Relaxed point defects in Zn2Ge3O8 (P4332)

Each is one defect in a periodic cell, named by the atoms that it adds and removes. Nearby atoms may have rearranged, and its site needn't be the most stable one. Unless it was free, the lattice is the bulk crystal's, which may come from another functional.

Ge in place of one Zn atom (Ge25O64Zn15, charge +2), loosely relaxed in r2SCAN:
104
Lattice="8.2166 8.2166 0 8.2166 0 -8.2166 0 8.2166 -8.2166" pbc="T T T"
Ge 8.229 8.228 -16.422
Zn 10.28 10.279 -14.373
Zn 14.371 14.364 -14.343
O 13.178 13.157 -13.459
Ge 7.252 9.24 -13.358
Ge 13.388 11.34 -13.357
Ge 11.295 13.388 -13.311
O 7.096 7.362 -13.166
O 9.063 9.347 -13.188
O 11.414 11.413 -13.237
Zn 16.416 12.322 -12.317
Zn 12.333 16.415 -12.327
O 13.157 11.193 -11.473
O 11.194 13.178 -11.494
O 7.305 9.132 -11.415
O 11.115 9.405 -11.403
Ge 7.194 7.142 -11.336
Ge 9.298 9.193 -11.298
Ge 11.34 11.294 -11.263
O 9.075 7.378 -11.206
O 9.356 11.183 -11.19
O 7.299 5.322 -11.126
O 5.309 7.298 -11.112
Zn 10.268 6.175 -10.285
Zn 6.15 10.267 -10.261
Zn 14.365 10.308 -10.282
Zn 10.309 14.371 -10.288
O 7.076 7.075 -9.36
O 9.144 9.421 -9.42
O 11.129 11.404 -9.439
O 7.365 11.482 -9.36
O 7.362 3.268 -9.339
Ge 5.099 7.194 -9.292
Ge 13.285 7.21 -9.261
Ge 9.24 3.075 -9.182
Ge 7.143 5.099 -9.241
Ge 9.254 11.231 -9.224
Ge 7.175 13.283 -9.224
O 9.133 5.019 -9.13
O 5.323 5.309 -9.134
O 3.268 7.096 -9.073
O 11.484 7.077 -9.072
O 5.23 9.074 -9.057
O 9.135 13.249 -9.108
O 13.488 9.085 -9.041
Zn 8.224 8.222 -8.21
Zn 12.323 12.332 -8.235
O 9.347 3.246 -7.372
O 7.379 5.231 -7.36
O 1.16 7.152 -7.354
O 9.335 11.432 -7.398
O 9.424 7.015 -7.291
O 5.019 7.306 -7.302
O 13.251 7.326 -7.299
O 7.394 13.485 -7.349
Ge 11.234 7.212 -7.183
Ge 3.075 7.252 -7.196
Ge 5.137 9.298 -7.242
Ge 13.278 9.285 -7.244
Ge 9.191 13.274 -7.15
O 7.152 0.862 -7.057
Ge 9.193 5.137 -7.138
O 11.183 5.246 -7.08
O 2.897 5.296 -7.105
O 11.435 9.038 -7.102
O 3.247 9.062 -7.088
O 5.034 2.88 -7.041
O 7.014 9.143 -7.014
O 5.03 11.114 -7.03
Zn 6.174 6.15 -6.169
Zn 10.251 10.248 -6.187
O 5.296 1.113 -5.32
O 4.942 4.939 -5.273
O 1.178 5.032 -5.338
O 9.406 5.031 -5.321
O 3.162 6.997 -5.313
O 11.404 6.996 -5.308
O 5.245 9.355 -5.252
Ge 5.174 3.124 -5.154
Ge 7.21 9.253 -5.204
O 6.997 2.906 -5.054
Ge 3.064 5.173 -5.093
O 3.183 3.181 -5.035
O 7.076 7.363 -4.953
O 9.037 9.334 -5.003
O 6.995 11.128 -5.03
Zn 8.2 4.122 -4.107
Zn 4.111 8.198 -4.095
O 4.94 2.946 -3.275
O 2.946 4.942 -3.278
O 2.88 1.177 -3.184
Ge 7.212 7.173 -3.154
O 7.327 9.135 -3.187
Ge 9.285 9.189 -3.161
Ge 3.126 3.063 -3.043
O 9.086 7.392 -2.952
O 1.113 2.896 -2.922
O 7.318 5.375 -2.863
O 5.357 7.316 -2.843
O 2.906 3.162 -1.22
O 0.861 1.16 -1.065
O 7.187 7.185 -1.033
O 5.377 5.355 -0.901
Zn 4.122 4.111 -0.019

Ge in place of one Zn atom (Ge25O64Zn15, charge +1, atomic moments summing to 0.8 μB), loosely relaxed in r2SCAN:
104
Lattice="8.2166 8.2166 0 8.2166 0 -8.2166 0 8.2166 -8.2166" pbc="T T T"
Ge 8.295 8.294 -16.359
Zn 10.249 10.249 -14.404
Zn 14.38 14.358 -14.353
O 13.173 13.149 -13.465
Ge 7.218 9.246 -13.358
Ge 13.38 11.331 -13.361
O 11.4 11.399 -13.25
Ge 11.29 13.38 -13.319
O 7.075 7.361 -13.157
O 9.037 9.349 -13.183
Zn 16.408 12.339 -12.339
Zn 12.314 16.407 -12.311
O 13.15 11.187 -11.477
O 11.187 13.173 -11.501
O 7.29 9.134 -11.406
O 11.102 9.402 -11.409
Ge 7.186 7.148 -11.335
Ge 9.283 9.198 -11.303
Ge 11.332 11.289 -11.27
O 9.069 7.382 -11.201
O 9.351 11.185 -11.193
O 7.292 5.33 -11.134
O 5.3 7.29 -11.103
Zn 10.282 6.184 -10.295
Zn 6.14 10.28 -10.251
Zn 14.359 10.297 -10.273
Zn 10.297 14.38 -10.294
O 7.364 3.275 -9.361
O 7.077 7.076 -9.357
O 9.136 9.428 -9.422
O 11.129 11.398 -9.447
O 7.362 11.494 -9.36
Ge 5.098 7.185 -9.285
Ge 13.304 7.217 -9.253
Ge 9.25 3.075 -9.219
Ge 7.15 5.098 -9.249
Ge 9.25 11.242 -9.225
Ge 7.182 13.304 -9.217
O 9.136 5.028 -9.145
O 5.332 5.3 -9.141
O 3.275 7.077 -9.073
O 11.494 7.078 -9.073
O 5.234 9.068 -9.052
O 9.144 13.238 -9.119
O 13.458 9.091 -9.036
Zn 8.227 8.226 -8.207
Zn 12.339 12.311 -8.242
O 9.352 3.251 -7.4
O 7.385 5.234 -7.366
O 9.344 11.434 -7.4
O 1.211 7.014 -7.308
O 9.43 7.012 -7.298
O 5.026 7.29 -7.3
O 13.237 7.313 -7.29
O 7.397 13.455 -7.342
Ge 9.2 5.13 -7.152
Ge 3.073 7.218 -7.188
Ge 11.243 7.21 -7.185
Ge 5.13 9.282 -7.236
Ge 13.288 9.286 -7.222
O 2.954 5.246 -7.088
O 11.185 5.242 -7.085
O 3.25 9.037 -7.086
O 11.435 9.034 -7.093
Ge 9.211 13.286 -7.147
O 7.013 0.899 -7.001
O 5.018 2.884 -7.023
O 7.011 9.135 -7.005
O 5.022 11.1 -7.031
Zn 6.185 6.143 -6.157
Zn 10.254 10.252 -6.183
O 5.245 1.131 -5.263
O 4.963 4.94 -5.252
O 1.197 5.017 -5.333
O 9.404 5.022 -5.333
O 3.187 6.988 -5.304
O 11.398 6.987 -5.305
Ge 7.209 9.249 -5.192
O 5.241 9.349 -5.249
Ge 5.169 3.123 -5.139
Ge 3.08 5.169 -5.096
O 6.988 2.914 -5.03
O 3.188 3.187 -5.033
O 9.035 9.342 -5.002
O 6.986 11.129 -5.035
O 7.076 7.362 -4.942
Zn 8.194 4.132 -4.106
Zn 4.111 8.193 -4.084
O 4.941 2.973 -3.256
O 2.974 4.964 -3.279
O 2.888 1.198 -3.203
O 7.316 9.143 -3.198
Ge 3.125 3.081 -3.051
Ge 7.219 7.181 -3.132
Ge 9.29 9.212 -3.15
O 1.134 2.958 -2.976
O 9.093 7.397 -2.982
O 7.319 5.377 -2.865
O 5.355 7.317 -2.841
O 0.913 1.215 -1.21
O 2.917 3.188 -1.232
O 7.188 7.184 -1.031
O 5.377 5.354 -0.901
Zn 4.133 4.111 -0.024
